Relaxed structures: In3ScO6

In In3ScO6, a fraction x of the In atoms was replaced by La. Every composition used one cell of 20 atoms with 6 of these sites, and the atoms and the lattice relaxed.

In3ScO6 (R-3), relaxed in HSE06 (VASP):
{"group": "R-3", "cell": {"a": 9.097, "c": 10.744}, "sites": [["In", "18f", 0.0416, 0.7742, 0.2077], ["O", "18f", 0.0234, 0.8124, 0.4006], ["O", "18f", 0.0245, 0.8366, 0.8759], ["Sc", "3a", 0, 0, 0], ["Sc", "3b", 0, 0, 0.5]]}

LaIn2ScO6 (P1), relaxed in PBEsol (Quantum ESPRESSO):
20
Lattice="4.6924 3.6814 2.6905 0.0215 3.6888 -5.4285 -4.6282 3.6092 2.6783" pbc="T T T"
O -0.869 4.969 -4.012
In 0.882 6.011 -3.246
O 3.016 6.09 -2.945
In -2.298 5.019 -2.417
O -0.74 6.649 -1.736
O 1.181 4.602 -1.55
O -4.064 5.806 -1.298
In 3.273 5.09 -0.942
O -1.683 4.5 -0.382
Sc 0.065 5.59 -0.078
Sc 0.092 10.923 -0.004
O 1.947 6.603 0.057
La -3.182 5.96 0.851
O 4.08 4.846 1.167
O -0.897 6.599 1.545
O 0.612 4.36 1.586
La 2.365 5.928 2.345
O -2.999 4.878 2.983
In -0.859 5.035 3.266
O 0.979 5.825 4.187

LaIn2ScO6 (P1), relaxed in r2SCAN (VASP):
20
Lattice="4.7217 3.7066 2.7053 0.024 3.7104 -5.4574 -4.6473 3.6237 2.6901" pbc="T T T"
O -0.867 4.999 -4.028
In 0.895 6.043 -3.266
O 3.042 6.124 -2.96
In -2.305 5.045 -2.432
O -0.736 6.688 -1.743
O 1.197 4.63 -1.563
O -4.078 5.833 -1.308
In 3.297 5.122 -0.946
O -1.686 4.521 -0.391
Sc 0.07 5.621 -0.08
Sc 0.1 10.983 -0.007
O 1.966 6.645 0.056
La -3.197 5.993 0.853
O 4.102 4.884 1.167
O 0.62 4.377 1.595
O -0.899 6.635 1.557
La 2.382 5.967 2.358
O -3.006 4.902 2.997
In -0.857 5.06 3.282
O 0.992 5.854 4.206

La3In3Sc2O12 (R3), relaxed in PBEsol (Quantum ESPRESSO):
{"group": "R3", "cell": {"a": 9.445, "c": 11.203}, "sites": [["In", "9b", 0.0369, 0.7744, 0.2082], ["La", "9b", 0.1061, 0.3972, 0.4539], ["O", "9b", 0.0085, 0.8044, 0.3956], ["O", "9b", 0.024, 0.836, 0.8925], ["O", "9b", 0.1699, 0.4601, 0.2531], ["O", "9b", 0.1791, 0.0296, 0.1318], ["Sc", "3a", 0, 0, 0.0074], ["Sc", "3a", 0, 0, 0.4872]]}

La3In3Sc2O12 (R3), relaxed in r2SCAN (VASP):
{"group": "R3", "cell": {"a": 9.496, "c": 11.273}, "sites": [["In", "9b", 0.0368, 0.7743, 0.2083], ["La", "9b", 0.1058, 0.3973, 0.4536], ["O", "9b", 0.0086, 0.8043, 0.3954], ["O", "9b", 0.0235, 0.835, 0.8923], ["O", "9b", 0.1702, 0.4595, 0.2534], ["O", "9b", 0.1788, 0.0292, 0.1321], ["Sc", "3a", 0, 0, 0.0077], ["Sc", "3a", 0, 0, 0.4872]]}

La5InSc2O12 (P1), relaxed in PBEsol (Quantum ESPRESSO):
20
Lattice="4.9313 3.7449 2.8189 0.0204 3.759 -5.6926 -4.8745 3.6804 2.8096" pbc="T T T"
O -0.995 5.017 -4.419
La 0.971 6.031 -3.476
O 3.314 6.131 -3.223
La -2.443 5.254 -2.523
O -0.647 6.805 -1.716
O 1.161 4.606 -1.491
O -4.256 6.182 -1.308
La 3.46 5.21 -0.931
O -1.805 4.588 -0.311
Sc 0.045 5.634 -0.018
O 1.889 6.696 0.237
La -3.321 5.995 0.936
O 4.335 5.085 1.287
O 0.679 4.521 1.684
O -1.077 6.586 1.661
La 2.457 6.053 2.457
O -3.091 4.775 2.993
In -0.86 5.102 3.357
O 0.949 6.018 4.264
Sc 0.023 7.389 5.559

La5InSc2O12 (P1), relaxed in r2SCAN (VASP):
20
Lattice="4.9645 3.7692 2.8377 0.0173 3.7836 -5.7253 -4.9082 3.7078 2.8252" pbc="T T T"
O -1.003 5.051 -4.443
La 0.976 6.074 -3.494
O 3.331 6.176 -3.249
La -2.46 5.288 -2.539
O -0.657 6.86 -1.717
O 1.164 4.631 -1.498
O -4.289 6.218 -1.323
La 3.483 5.239 -0.934
O -1.819 4.616 -0.311
Sc 0.041 5.673 -0.012
O 1.898 6.743 0.241
La -3.347 6.039 0.94
O 4.365 5.119 1.294
O 0.675 4.546 1.701
O -1.084 6.632 1.677
La 2.474 6.095 2.475
O -3.103 4.813 3.006
In -0.868 5.138 3.379
O 0.953 6.062 4.283
Sc 0.025 7.438 5.592

La3ScO6 (R-3), relaxed in HSE06 (VASP):
{"group": "R-3", "cell": {"a": 9.973, "c": 11.434}, "sites": [["La", "18f", 0.0405, 0.7739, 0.205], ["O", "18f", 0.0271, 0.8455, 0.8857], ["O", "18f", 0.0311, 0.8276, 0.4057], ["Sc", "3a", 0, 0, 0], ["Sc", "3b", 0, 0, 0.5]]}

La3ScO6 (R-3), relaxed in PBEsol (Quantum ESPRESSO):
{"group": "R-3", "cell": {"a": 9.936, "c": 11.347}, "sites": [["La", "18f", 0.0407, 0.7738, 0.2043], ["O", "18f", 0.0272, 0.8455, 0.8861], ["O", "18f", 0.0311, 0.8277, 0.4059], ["Sc", "3a", 0, 0, 0], ["Sc", "3b", 0, 0, 0.5]]}
